Relaxed surfaces of C2Hf3Ga (R-3m)

Miller indices refer to the conventional cell with roughly a = 3.3 Å, c = 57.6 Å. A slab's termination, or an adsorbate's site, needn't be the most stable one. Unless it was free, the lattice is the bulk crystal's, which may come from another functional.

A (10-14) slab (16 C, 8 Ga and 24 Hf atoms), relaxed in r2SCAN:
48
Lattice="3.2907 0 0 0 19.5608 0 0 0 28.4605" pbc="T T F"
Ga 0 2.023 7.931
Hf 1.645 4.381 8.127
C 0 5.658 8.743
Hf 1.645 19.495 8.987
Hf 1.645 7.181 9.552
C 0 18.434 10.026
C 0 8.651 10.059
Ga 1.645 2.482 10.254
Hf 1.645 10.071 10.802
Hf 0 4.795 10.871
C 0 11.685 11.337
Hf 1.645 17.456 11.258
C 1.645 6.175 11.555
Hf 0 0.554 11.671
Hf 1.645 12.988 12.002
Hf 0 7.729 12.229
Ga 0 15.423 12.569
C 1.645 9.218 12.84
C 1.645 19.044 12.827
Ga 0 3.052 13.266
Hf 0 10.676 13.501
Hf 1.645 5.41 13.666
Hf 0 17.991 13.978
C 1.645 12.264 14.109
C 0 6.743 14.352
Hf 1.645 1.016 14.482
Hf 0 13.597 14.795
Hf 1.645 8.331 14.96
Ga 1.645 15.955 15.195
C 0 9.789 15.62
C 0 19.524 15.634
Ga 1.645 3.584 15.891
Hf 1.645 11.279 16.232
Hf 0 6.019 16.459
Hf 1.645 18.453 16.79
C 0 12.832 16.906
C 1.645 7.322 17.124
Hf 0 1.551 17.203
Hf 1.645 14.212 17.59
Hf 0 8.936 17.659
Ga 0 16.525 18.207
C 1.645 0.573 18.435
C 1.645 10.356 18.402
Hf 0 11.826 18.908
Hf 0 19.073 19.474
C 1.645 13.349 19.717
Hf 0 14.626 20.333
Ga 1.645 16.984 20.529

A (0001) slab (4 C, 2 Ga and 6 Hf atoms), relaxed in r2SCAN with the first 5 atoms held:
12
Lattice="3.2907 0 0 -1.6453 2.8498 0 0 0 31.9478" pbc="T T F"
Hf 0 1.9 12.679
C 1.645 0.95 14.121
Hf 0 0 15.275
Ga 0 1.9 17.515
Hf 0 0 19.732
Hf 0 0 7.511
C 0 1.9 8.643
Hf 1.645 0.95 10.102
C 0 0 11.392
C 1.645 0.95 20.96
Hf 0 1.9 22.242
Ga 0 0 24.405

A (1 0 -1 10) slab (20 C, 10 Ga and 30 Hf atoms), relaxed in r2SCAN:
60
Lattice="3.2907 0 0 0 21.4108 0 0 0 28.0268" pbc="T T F"
Hf 0 18.713 7.614
Hf 1.645 2.268 8.194
Ga 0 21.391 8.328
C 0 3.684 8.416
C 1.645 17.856 8.706
Hf 1.645 5.368 8.798
C 0 6.928 8.92
Hf 1.645 8.475 9.282
C 0 10.189 9.41
Hf 1.645 11.606 9.716
Ga 0 14.186 9.775
Hf 0 17.045 10.122
Hf 1.645 19.721 10.092
Hf 0 3.439 10.685
Ga 1.645 1.051 10.847
C 1.645 4.922 11.001
Hf 0 6.572 11.262
C 0 18.901 11.446
C 1.645 8.181 11.47
Hf 0 9.743 11.752
C 1.645 11.437 11.928
Ga 1.645 15.319 11.91
Hf 0 12.889 12.278
Hf 0 20.843 12.636
Hf 1.645 18.149 12.792
Ga 0 2.216 13.274
Hf 1.645 4.652 13.251
C 0 6.147 13.552
Hf 1.645 7.852 13.751
C 0 9.441 14.013
C 1.645 20.146 14.013
Hf 1.645 11.03 14.276
C 0 12.735 14.474
Hf 1.645 14.23 14.776
Ga 0 16.666 14.753
Hf 1.645 0.733 15.235
Hf 0 19.45 15.391
Hf 0 5.993 15.748
Ga 1.645 3.563 16.117
C 1.645 7.445 16.099
Hf 0 9.139 16.275
C 1.645 10.702 16.557
C 0 21.392 16.581
Hf 0 12.31 16.765
C 1.645 13.96 17.026
Ga 1.645 17.831 17.18
Hf 0 15.443 17.342
Hf 0 1.837 17.905
Hf 1.645 20.571 17.935
Ga 0 4.696 18.251
Hf 1.645 7.276 18.311
C 0 8.693 18.617
Hf 1.645 10.407 18.745
C 0 11.954 19.107
Hf 1.645 13.514 19.229
C 1.645 1.026 19.321
C 0 15.198 19.61
Ga 0 18.901 19.699
Hf 1.645 16.614 19.833
Hf 0 0.17 20.413

A (01-12) slab (24 C, 12 Ga and 36 Hf atoms), relaxed in r2SCAN:
72
Lattice="3.2907 0 0 0 19.282 0 0 0 35.6175" pbc="T T F"
Hf 0 5.358 7.755
C 1.645 6.454 8.523
Ga 0 2.922 9.225
Hf 0 7.682 9.8
Hf 1.645 0.769 10.046
Hf 1.645 5.046 10.393
C 1.645 8.921 10.696
C 0 18.729 10.752
C 0 6.164 11.454
Hf 1.645 17.433 11.636
Hf 0 10.064 11.817
Ga 1.645 2.765 12.022
Hf 1.645 7.44 12.536
Ga 0 15.133 12.483
Hf 0 0.539 12.815
C 1.645 11.412 12.78
Hf 0 4.814 13.256
C 0 8.704 13.554
C 1.645 18.491 13.604
Hf 0 12.547 13.695
C 1.645 5.912 14.292
Hf 0 17.168 14.422
Hf 1.645 9.917 14.594
Ga 1.645 14.782 14.895
Ga 0 2.499 14.983
Hf 0 7.262 15.354
Hf 1.645 0.229 15.612
C 0 11.313 15.618
Hf 1.645 4.618 16.107
C 1.645 8.489 16.39
C 0 18.172 16.425
Hf 1.645 12.394 16.631
C 0 5.681 17.158
Hf 1.645 16.809 17.195
Hf 0 9.715 17.423
Ga 1.645 2.241 17.697
Ga 0 14.513 17.921
Hf 1.645 7.04 18.195
Hf 0 19.228 18.423
C 1.645 11.074 18.46
Hf 0 4.361 18.986
C 0 8.266 19.228
C 1.645 17.865 19.193
Hf 0 12.137 19.51
C 1.645 5.442 20
Hf 0 16.526 20.006
Hf 1.645 9.493 20.263
Ga 1.645 14.256 20.634
Ga 0 1.972 20.722
Hf 0 6.838 21.024
Hf 1.645 18.869 21.196
C 0 10.843 21.326
Hf 1.645 4.208 21.922
C 0 17.546 22.014
C 1.645 8.051 22.063
Hf 1.645 11.941 22.362
C 0 5.343 22.837
Hf 1.645 16.216 22.802
Ga 1.645 1.622 23.135
Hf 0 9.315 23.081
Ga 0 13.99 23.596
Hf 1.645 6.691 23.8
Hf 0 18.604 23.981
C 1.645 10.591 24.163
C 0 7.834 24.922
C 1.645 17.307 24.866
Hf 0 11.709 25.225
Hf 0 15.986 25.572
Hf 1.645 9.072 25.818
Ga 1.645 13.832 26.393
C 0 10.301 27.095
Hf 1.645 11.397 27.862

A (0001) slab (4 C, 2 Ga and 6 Hf atoms), relaxed in r2SCAN with the first 6 atoms held:
12
Lattice="3.2907 0 0 -1.6453 2.8498 0 0 0 31.9709" pbc="T T F"
Ga 0 0 12.215
Hf 0 1.9 14.456
C 1.645 0.95 15.609
Hf 0 0 17.051
C 0 1.9 18.343
Hf 1.645 0.95 19.635
Hf 0 0 7.493
C 1.645 0.95 8.741
Hf 0 1.9 9.99
C 0 0 21.059
Hf 0 1.9 22.237
Ga 1.645 0.95 24.42

A (10-17) slab (16 C, 8 Ga and 24 Hf atoms), relaxed in r2SCAN with the first 21 atoms held:
48
Lattice="3.2907 0 0 -1.6453 20.3077 0 0 0 27.3148" pbc="T T F"
Hf 1.645 5.081 11.426
C 0 19.375 11.499
Hf 0 13.36 11.573
Ga 1.645 15.788 11.737
C 0 6.482 11.946
Hf 1.645 8.155 12.371
C 0 9.687 12.846
Hf 1.645 18.505 12.806
Hf 1.645 0.869 12.885
Hf 1.645 11.219 13.32
C 0 12.893 13.745
Ga 1.645 3.586 13.954
Hf 0 6.014 14.118
C 0 0 14.192
Hf 1.645 14.294 14.265
Ga 0 16.721 14.429
C 1.645 7.415 14.638
Hf 0 9.089 15.064
C 1.645 10.62 15.538
Hf 0 19.438 15.499
Hf 0 1.802 15.578
Hf 0 19.424 7.749
Ga 1.645 1.866 8.701
C 1.645 18.419 8.74
Hf 0 4.234 8.805
C 1.645 5.604 9.205
Hf 0 7.246 9.809
C 1.645 8.78 10.131
Hf 0 17.609 10.138
Hf 1.645 20.267 10.216
Hf 0 10.3 10.711
C 1.645 11.968 11.064
Ga 0 2.636 11.178
Hf 0 12.174 15.966
Ga 0 4.485 16.448
C 1.645 13.791 16.442
Hf 1.645 6.988 16.822
C 1.645 0.897 16.911
Hf 0 15.25 16.945
Ga 1.645 17.65 17.148
C 0 8.358 17.317
Hf 1.645 10.034 17.669
Hf 0 0.041 18.093
C 0 11.528 18.235
Hf 1.645 13.059 18.557
C 0 14.677 19.165
Ga 0 18.405 19.412
Hf 1.645 16.046 19.562

A (1 0 -1 22) slab (24 C, 12 Ga and 36 Hf atoms), relaxed in r2SCAN:
72
Lattice="3.2907 0 0 0 28.3713 0 0 0 26.5092" pbc="T T F"
Hf 0 22.045 7.536
C 1.645 20.649 7.724
Hf 0 1.169 8.077
Hf 0 18.964 8.21
C 1.645 17.402 8.387
Ga 0 26.725 8.55
C 0 3.16 8.693
Hf 0 15.876 8.806
Hf 0 5.285 8.871
C 1.645 14.147 9.018
Ga 0 9.676 9.276
Hf 0 12.743 9.363
Hf 1.645 24.24 9.415
C 0 22.739 9.607
Hf 1.645 2.98 10.119
Hf 1.645 21.055 10.081
Ga 1.645 0.079 10.277
C 1.645 5.28 10.326
C 0 19.484 10.348
Hf 1.645 7.589 10.675
Hf 1.645 17.889 10.711
Ga 1.645 10.983 10.865
C 0 16.248 11.015
Hf 1.645 14.733 11.239
Hf 0 26.319 11.385
C 1.645 24.807 11.542
Hf 0 5.208 11.924
Hf 0 23.146 11.984
C 0 7.434 12.228
C 1.645 21.568 12.295
Ga 0 2.34 12.438
Ga 0 12.669 12.428
Hf 0 19.973 12.599
Hf 0 9.625 12.708
C 1.645 18.302 13
Hf 0 16.785 13.222
Hf 1.645 0.073 13.287
C 0 26.927 13.509
Hf 1.645 7.234 13.801
Hf 1.645 25.257 13.91
Ga 1.645 4.189 14.081
Ga 1.645 14.518 14.071
C 0 23.662 14.214
C 1.645 9.425 14.281
Hf 1.645 22.084 14.526
Hf 1.645 11.651 14.585
C 0 20.423 14.968
Hf 1.645 18.91 15.124
Hf 0 2.125 15.27
C 1.645 0.611 15.494
Ga 0 5.876 15.644
Hf 0 9.27 15.834
Hf 0 27.34 15.798
C 0 11.578 16.183
Ga 0 16.779 16.233
C 1.645 25.746 16.161
Hf 0 13.878 16.391
Hf 0 24.175 16.429
C 1.645 22.49 16.902
Hf 1.645 4.115 17.147
Hf 0 20.989 17.095
Ga 1.645 7.183 17.233
C 0 2.711 17.492
Hf 1.645 11.573 17.638
Hf 1.645 0.983 17.704
C 1.645 13.698 17.816
Ga 1.645 18.504 17.96
C 0 27.827 18.123
Hf 1.645 26.266 18.299
Hf 1.645 15.689 18.432
C 0 24.581 18.785
Hf 1.645 23.185 18.973

A (1 0 -1 13) slab (20 C, 10 Ga and 30 Hf atoms), relaxed in r2SCAN with the first 22 atoms held:
60
Lattice="3.2907 0 0 -1.6453 22.8185 0 0 0 26.0763" pbc="T T F"
C 1.645 16.649 11.387
Hf 1.645 1.2 12.293
Hf 1.645 18.728 12.309
C 0 2.684 12.467
Hf 1.645 4.411 12.486
Ga 0 13.221 12.464
C 0 6.011 12.585
Hf 1.645 7.612 12.685
C 0 9.339 12.703
Ga 1.645 21.621 12.706
Hf 1.645 10.823 12.878
Hf 0 16.113 12.862
C 0 18.192 13.784
Hf 0 2.742 14.689
Hf 0 20.27 14.705
C 1.645 4.226 14.864
Hf 0 5.953 14.882
Ga 1.645 14.763 14.861
C 1.645 7.554 14.982
Ga 1.645 0.344 15.103
Hf 0 9.154 15.081
C 1.645 10.881 15.1
Hf 1.645 15.723 7.57
Hf 0 21.002 7.585
C 1.645 22.435 7.65
Hf 1.645 1.363 7.826
C 0 2.935 7.777
Ga 0 10.324 7.826
C 0 6.251 7.922
Hf 1.645 4.527 7.972
Hf 0 13.159 8.004
Ga 1.645 18.648 7.987
Hf 1.645 7.697 8.08
C 0 15.146 8.98
Hf 0 17.19 9.916
Hf 1.645 22.47 9.928
Ga 1.645 11.68 9.971
C 1.645 1.173 10.052
Hf 0 2.858 10.133
C 1.645 4.482 10.178
Hf 0 6.07 10.297
C 1.645 7.785 10.294
Ga 0 20.067 10.304
Hf 1.645 14.572 10.428
Hf 0 9.269 10.492
Hf 1.645 17.63 15.243
Hf 0 12.383 15.252
C 1.645 19.689 16.188
Hf 1.645 4.324 17.086
Ga 0 16.097 17.081
C 0 5.776 17.246
Hf 1.645 7.487 17.204
Ga 0 1.767 17.296
Hf 1.645 10.654 17.346
C 0 9.082 17.401
Hf 1.645 21.718 17.355
C 0 12.379 17.537
Hf 1.645 13.808 17.603
Hf 0 19.076 17.576
C 0 20.942 18.373

A (1 0 -1 31) slab (28 C, 14 Ga and 42 Hf atoms), relaxed in r2SCAN with the first 53 atoms held:
84
Lattice="3.2907 0 0 -1.6453 35.1477 0 0 0 30.7552" pbc="T T F"
Hf 0 13.06 12.074
C 0 6.162 12.219
Ga 1.645 30.006 12.167
Ga 0 17.467 12.271
C 1.645 11.634 12.522
Hf 1.645 4.661 12.783
Hf 1.645 22.656 13.007
C 1.645 24.93 12.997
Hf 1.645 27.204 12.988
Hf 0 10.051 13.211
C 0 3.078 13.473
Hf 1.645 15.448 13.63
Ga 0 32.394 13.723
C 1.645 8.55 13.775
Ga 1.645 19.854 13.827
Hf 1.645 1.653 13.921
C 0 14.022 14.077
Hf 0 7.049 14.339
Hf 0 29.591 14.544
Hf 0 25.044 14.562
C 0 27.318 14.553
Hf 1.645 12.439 14.767
C 1.645 5.466 15.029
Hf 0 17.835 15.185
C 0 10.938 15.331
Ga 1.645 34.781 15.279
Ga 0 22.242 15.383
Hf 0 4.04 15.476
C 1.645 16.41 15.633
Hf 1.645 9.437 15.895
Hf 1.645 27.432 16.118
C 1.645 29.705 16.109
Hf 1.645 31.979 16.099
Hf 0 14.827 16.323
C 0 7.853 16.584
Hf 1.645 20.223 16.741
Ga 1.645 2.021 16.835
C 1.645 13.325 16.887
Ga 1.645 24.63 16.939
Hf 1.645 6.428 17.032
C 0 18.797 17.189
Hf 0 11.824 17.451
Hf 0 29.819 17.674
C 0 32.093 17.665
Hf 0 34.367 17.655
Hf 1.645 17.214 17.879
C 1.645 10.241 18.14
Hf 0 22.611 18.297
C 0 15.713 18.442
Ga 0 27.017 18.494
Hf 0 8.816 18.588
C 1.645 21.185 18.745
Hf 1.645 14.212 19.006
Ga 0 23.666 7.966
C 0 18.232 8.35
Hf 0 20.248 8.354
Ga 1.645 25.467 9.172
Hf 1.645 17.906 9.59
C 1.645 20.238 9.86
Hf 1.645 22.51 9.93
Hf 1.645 10.614 10.574
Ga 0 27.707 10.699
Ga 1.645 15.287 10.82
C 0 9.25 10.975
Hf 0 20.291 11.441
Hf 0 24.85 11.426
C 0 22.549 11.488
Hf 1.645 7.677 11.745
Hf 1.645 32.198 19.133
Hf 0 19.603 19.376
C 0 12.625 19.729
Ga 1.645 28.792 19.705
Hf 1.645 24.966 19.796
C 1.645 18.115 19.999
Hf 1.645 11.199 20.138
C 0 23.632 20.314
Hf 0 16.621 20.535
Hf 1.645 21.932 20.872
C 1.645 15.036 21.265
C 0 20.526 21.556
Hf 0 13.626 21.702
Hf 1.645 18.998 22.017
C 0 17.436 22.779
Hf 1.645 16.078 23.198

A (1 0 -1 16) slab (20 C, 10 Ga and 30 Hf atoms), relaxed in r2SCAN:
60
Lattice="3.2907 0 0 0 24.4784 0 0 0 25.5881" pbc="T T F"
Hf 0 15.471 7.631
Ga 0 12.611 7.671
C 0 8.513 8.13
Hf 1.645 9.966 8.156
C 0 5.194 8.297
Hf 1.645 6.796 8.346
C 0 1.874 8.45
Hf 1.645 0.437 8.522
Hf 1.645 3.633 8.483
C 0 17.325 8.58
Hf 0 19.426 9.147
Ga 0 22.586 9.174
Ga 1.645 14.031 9.626
Hf 1.645 16.913 9.946
C 1.645 10.244 10.348
Hf 0 11.744 10.402
C 1.645 6.946 10.546
Hf 0 8.54 10.518
C 1.645 19.11 10.582
Hf 0 2.117 10.71
C 1.645 3.644 10.725
Hf 0 5.323 10.659
Hf 1.645 21.302 11.25
Ga 1.645 24.219 11.303
Ga 0 15.931 12.143
Hf 0 18.792 12.156
C 0 12.029 12.596
Hf 1.645 13.56 12.601
Hf 1.645 10.316 12.735
C 0 8.7 12.794
C 0 20.939 12.794
Hf 1.645 7.085 12.853
Hf 1.645 3.841 12.987
C 0 5.372 12.992
Ga 0 1.469 13.446
Hf 0 23.087 13.432
Ga 1.645 17.66 14.285
Hf 1.645 20.577 14.338
Hf 0 12.078 14.929
C 1.645 13.757 14.863
Hf 0 15.284 14.879
C 1.645 10.454 15.042
C 1.645 22.769 15.007
Hf 0 8.86 15.07
Hf 0 5.656 15.186
C 1.645 7.157 15.24
Hf 1.645 0.488 15.642
Ga 1.645 3.369 15.962
Ga 0 19.293 16.414
Hf 0 22.453 16.441
C 0 0.075 17.008
Hf 1.645 13.767 17.105
C 0 15.527 17.138
Hf 1.645 16.963 17.066
Hf 1.645 10.605 17.242
C 0 12.206 17.291
Hf 1.645 7.435 17.432
C 0 8.887 17.458
Ga 0 4.79 17.917
Hf 0 1.93 17.957

A (1 0 -1 13) slab (20 C, 10 Ga and 30 Hf atoms), relaxed in r2SCAN with the first 23 atoms held:
60
Lattice="3.2907 0 0 -1.6453 22.8185 0 0 0 27.5511" pbc="T T F"
Hf 0 2.742 12.277
Hf 0 20.27 12.293
Ga 1.645 14.763 12.448
C 1.645 4.226 12.451
Hf 0 5.953 12.47
C 1.645 7.554 12.569
Ga 1.645 0.344 12.69
Hf 0 9.154 12.669
C 1.645 10.881 12.687
Hf 1.645 17.655 12.846
Hf 0 12.365 12.862
C 1.645 19.734 13.768
Hf 1.645 4.285 14.673
Hf 1.645 21.813 14.689
C 0 5.769 14.848
Ga 0 16.305 14.845
Hf 1.645 7.495 14.866
C 0 9.096 14.966
Ga 0 1.887 15.087
Hf 1.645 10.696 15.065
C 0 12.423 15.084
Hf 0 19.198 15.242
Hf 1.645 13.907 15.258
Hf 0 17.957 7.728
Ga 0 21.119 8.741
C 1.645 16.997 8.788
Hf 1.645 1.29 9.88
C 0 2.724 9.976
Hf 1.645 18.972 9.999
C 0 6.031 10.145
Hf 1.645 4.458 10.192
Hf 1.645 7.628 10.349
C 0 9.346 10.301
Ga 0 13.42 10.267
Hf 0 16.282 10.253
Hf 1.645 10.794 10.471
Ga 1.645 21.968 10.731
C 0 18.21 11.415
C 0 21.273 16.139
Hf 0 5.806 17.061
Hf 1.645 0.464 17.195
Hf 0 9.035 17.238
Ga 1.645 17.808 17.222
Ga 1.645 3.283 17.299
C 1.645 7.3 17.265
C 1.645 10.617 17.368
Hf 0 12.242 17.411
C 1.645 13.914 17.497
Hf 0 15.435 17.624
Hf 1.645 20.634 17.597
C 1.645 22.665 18.711
Hf 1.645 7.431 19.443
Ga 0 19.154 19.526
C 0 8.836 19.619
Hf 1.645 10.588 19.569
Hf 1.645 13.728 19.724
C 0 12.146 19.773
C 0 15.444 19.914
Hf 0 21.945 19.898
Hf 1.645 16.877 19.967

A (1 0 -1 19) slab (20 C, 10 Ga and 30 Hf atoms), relaxed in r2SCAN with the first 25 atoms held:
60
Lattice="3.2907 0 0 -1.6453 26.3427 0 0 0 27.0046" pbc="T T F"
Ga 1.645 25.12 11.259
C 0 3.905 11.652
Ga 0 9.033 12.044
Hf 0 22.837 12.102
Hf 0 6.117 12.18
C 1.645 21.346 12.2
Hf 0 19.645 12.496
C 1.645 18.053 12.689
Hf 0 16.461 12.883
Hf 1.645 3.646 13.199
C 1.645 14.76 13.179
Ga 1.645 0.729 13.335
Hf 0 13.269 13.277
C 1.645 5.858 13.727
Ga 1.645 10.986 14.12
Hf 1.645 24.789 14.178
Hf 1.645 8.069 14.255
C 0 23.298 14.276
Hf 1.645 21.597 14.572
C 0 20.005 14.765
Hf 1.645 18.413 14.959
Hf 0 5.599 15.275
C 0 16.712 15.255
Ga 0 2.682 15.41
Hf 1.645 15.221 15.353
C 0 0.417 7.638
Hf 0 2.374 8.087
Ga 0 6.023 8.722
Hf 0 26.165 8.777
Ga 0 23.338 9.357
C 1.645 2.043 9.549
Hf 1.645 20.844 10.035
Hf 1.645 4.235 10.149
C 0 19.386 10.139
Ga 1.645 7.429 10.236
Hf 1.645 17.709 10.494
C 0 16.092 10.584
Hf 1.645 14.561 10.929
Hf 0 1.723 11.108
C 0 12.776 11.071
Hf 1.645 11.36 11.251
C 0 7.794 15.788
Ga 0 12.756 16.099
Hf 1.645 0.405 16.214
Hf 0 9.948 16.326
C 1.645 25.233 16.372
Hf 0 23.565 16.597
C 1.645 21.961 16.846
Hf 0 20.39 17.014
Hf 1.645 7.519 17.283
C 1.645 18.674 17.347
Hf 0 17.199 17.423
Ga 1.645 4.556 17.46
Hf 0 2.291 18.245
C 1.645 0.87 18.444
Hf 1.645 25.467 18.591
C 0 23.925 18.929
Hf 1.645 22.344 19.018
C 0 20.639 19.385
Hf 1.645 19.224 19.478
